Relaxed surfaces of ScZrN2 (P4/mmm)

Miller indices refer to the conventional cell with roughly a = 3.2 Å, c = 4.5 Å. A slab's termination, or an adsorbate's site, needn't be the most stable one. Unless it was free, the lattice is the bulk crystal's, which may come from another functional.

A (001) slab (6 N, 3 Sc and 3 Zr atoms), relaxed in r2SCAN with the first 4 atoms held:
12
Lattice="3.2126 0 0 0 3.2126 0 0 0 26.329" pbc="T T F"
Sc 0 0 12.032
N 1.606 1.606 12.032
N 0 0 14.297
Zr 1.606 1.606 14.297
Sc 0 0 7.542
N 1.606 1.606 7.523
N 0 0 9.732
Zr 1.606 1.606 9.764
Sc 0 0 16.546
N 1.606 1.606 16.591
Zr 1.606 1.606 18.712
N 0 0 18.848

A (110) slab (14 N, 7 Sc and 7 Zr atoms), relaxed in r2SCAN:
28
Lattice="4.5316 0 0 0 4.5433 0 0 0 28.6299" pbc="T T F"
N 2.266 0 7.489
N 0 2.272 7.527
Sc 0 0 7.582
Zr 2.266 2.272 7.614
N 2.266 2.272 9.733
N 0 0 9.753
Zr 2.266 0 9.804
Sc 0 2.272 9.797
Sc 0 0 12.042
Zr 2.266 2.272 12.011
N 2.266 0 12.077
N 0 2.272 12.057
N 0 0 14.315
Zr 2.266 0 14.315
Sc 0 2.272 14.315
N 2.266 2.272 14.315
Sc 0 0 16.587
N 2.266 0 16.553
N 0 2.272 16.573
Zr 2.266 2.272 16.618
Zr 2.266 0 18.826
Sc 0 2.272 18.833
N 0 0 18.877
N 2.266 2.272 18.897
Sc 0 0 21.048
Zr 2.266 2.272 21.015
N 2.266 0 21.141
N 0 2.272 21.103
